Relaxed structures: Pm-3m LaCd(110) on Fm-3m Cu(111)

4 cells of LaCd(110) on 15 of Cu(111), with [1-11] along [2-31]; the film is strained by −1.1% and −3.1% in the plane and +2.2% along its normal. The learned potential PET-MAD placed the film on the substrate, for up to three pairs of terminations. DFT then relaxed up to 6 Å on each side of the interface, with the rest of the substrate held and the rest of the film rigid, and the same atoms of each slab alone.

The interface (20 Cd, 90 Cu and 20 La atoms), relaxed in r2SCAN+rVV10:
130
Lattice="-1.262 6.5574 0 -12.6197 0 0 0 0 38.4" pbc="T T F"
Cu -11.357 0.724 7.246
Cu -8.833 0.724 7.246
Cu -6.309 0.724 7.246
Cu -3.785 0.724 7.246
Cu -1.261 0.724 7.246
Cu -12.619 2.909 7.246
Cu -10.095 2.909 7.246
Cu -7.571 2.909 7.246
Cu -5.047 2.909 7.246
Cu -2.523 2.909 7.246
Cu -11.357 5.095 7.246
Cu -8.833 5.095 7.246
Cu -6.309 5.095 7.246
Cu -3.785 5.095 7.246
Cu -1.261 5.095 7.246
Cu -12.62 1.452 9.274
Cu -10.096 1.452 9.274
Cu -7.572 1.452 9.274
Cu -5.048 1.452 9.274
Cu -2.524 1.452 9.274
Cu -11.358 3.638 9.274
Cu -8.834 3.638 9.274
Cu -6.31 3.638 9.274
Cu -3.786 3.638 9.274
Cu -1.262 3.638 9.274
Cu -12.62 5.824 9.274
Cu -10.096 5.824 9.274
Cu -7.572 5.824 9.274
Cu -5.048 5.824 9.274
Cu -2.524 5.824 9.274
Cu -12.615 0.002 11.306
Cu -10.091 0.002 11.306
Cu -7.567 0.002 11.306
Cu -5.043 0.002 11.306
Cu -2.519 0.002 11.306
Cu -11.353 2.188 11.306
Cu -8.829 2.188 11.306
Cu -6.305 2.188 11.306
Cu -3.781 2.188 11.306
Cu -1.257 2.188 11.306
Cu -12.615 4.374 11.306
Cu -10.091 4.374 11.306
Cu -7.567 4.374 11.306
Cu -5.043 4.374 11.306
Cu -2.519 4.374 11.306
Cu -11.339 0.734 13.348
Cu -8.819 0.731 13.365
Cu -6.3 0.734 13.363
Cu -3.787 0.743 13.367
Cu -1.264 0.734 13.352
Cu -12.613 2.923 13.358
Cu -10.085 2.921 13.367
Cu -7.573 2.927 13.363
Cu -5.044 2.919 13.361
Cu -2.507 2.92 13.353
Cu -11.355 5.111 13.353
Cu -8.823 5.103 13.362
Cu -6.293 5.103 13.36
Cu -3.779 5.108 13.362
Cu -1.259 5.113 13.366
Cu -12.614 1.435 15.35
Cu -10.073 1.441 15.414
Cu -7.559 1.484 15.4
Cu -2.535 1.455 15.418
Cu -6.328 3.625 15.41
Cu -3.761 3.631 15.374
Cu -11.353 3.663 15.394
Cu -1.262 3.656 15.42
Cu -12.618 5.831 15.427
Cu -10.106 5.799 15.396
Cu -7.543 5.813 15.392
Cu -2.534 5.841 15.43
Cu -5.041 5.86 15.413
Cu -5.066 1.468 15.456
Cu -8.846 3.646 15.464
Cu -11.375 2.203 17.334
Cu -5.027 4.356 17.308
Cu -8.825 6.553 17.295
Cu -1.219 2.144 17.39
Cu -12.571 0.013 17.484
Cu -8.841 2.137 17.513
Cu -3.76 2.228 17.496
Cu -12.648 4.343 17.487
Cu -7.549 4.39 17.528
Cu -2.549 4.415 17.509
Cu -11.317 6.517 17.531
Cu -6.323 6.551 17.535
Cu -2.55 0.03 17.575
Cu -6.317 2.192 17.641
Cu -10.077 4.337 17.622
Cd -4.705 1.423 19.859
Cd -8.021 3.106 19.865
Cd -11.706 4.931 19.863
Cd -2.306 6.236 19.853
La -10.943 1.65 20.002
La -1.808 2.948 20.018
La -5.218 4.741 19.993
La -8.779 6.356 20
La -2.857 0.687 22.673
La -6.355 2.298 22.702
La -9.825 4.019 22.671
La -13.307 5.6 22.723
Cd -9.235 0.729 22.844
Cd -6.948 5.59 22.841
Cd -12.638 2.33 22.902
Cd -3.52 3.966 22.861
La -10.938 1.485 25.567
Cd -4.629 1.485 25.567
Cd -8.099 3.124 25.567
La -1.789 3.124 25.567
Cd -11.569 4.764 25.567
La -5.26 4.764 25.567
La -8.73 6.403 25.567
Cd -2.42 6.403 25.567
La -2.891 0.666 28.263
La -6.362 2.305 28.263
La -9.832 3.945 28.263
La -13.303 5.584 28.263
Cd -9.2 0.67 28.57
Cd -12.67 2.309 28.57
Cd -3.521 3.949 28.57
Cd -6.991 5.588 28.57
Cd -4.626 1.484 30.962
Cd -8.097 3.123 30.962
Cd -11.567 4.762 30.962
Cd -2.418 6.402 30.962
La -10.938 1.482 31.259
La -1.789 3.121 31.259
La -5.26 4.761 31.259
La -8.73 6.4 31.259

The strained slab of Pm-3m LaCd(110) alone (20 Cd and 20 La atoms), relaxed in r2SCAN+rVV10:
40
Lattice="-1.262 6.5574 0 -12.6197 0 0 0 0 25.6" pbc="T T F"
La -10.939 1.458 7.138
La -1.787 3.141 7.112
La -5.273 4.769 7.144
La -8.723 6.414 7.098
Cd -4.614 1.491 7.44
Cd -8.118 3.135 7.431
Cd -11.538 4.744 7.44
Cd -2.438 6.42 7.44
Cd -9.143 0.616 9.803
Cd -12.721 2.311 9.796
Cd -3.484 3.918 9.803
Cd -7.062 5.615 9.806
La -2.916 0.628 10.131
La -6.358 2.344 10.124
La -9.85 3.883 10.135
La -13.291 5.595 10.123
La -10.944 1.475 12.81
Cd -4.634 1.475 12.81
Cd -8.105 3.114 12.81
La -1.795 3.114 12.81
Cd -11.575 4.754 12.81
La -5.265 4.754 12.81
La -8.736 6.393 12.81
Cd -2.426 6.393 12.81
La -2.897 0.656 15.507
La -6.367 2.295 15.507
La -9.838 3.935 15.507
La -13.308 5.574 15.507
Cd -9.205 0.66 15.813
Cd -12.676 2.3 15.813
Cd -3.526 3.939 15.813
Cd -6.997 5.578 15.813
Cd -4.632 1.474 18.206
Cd -8.102 3.113 18.206
Cd -11.572 4.752 18.206
Cd -2.423 6.391 18.206
La -10.944 1.472 18.502
La -1.795 3.111 18.502
La -5.265 4.751 18.502
La -8.736 6.39 18.502
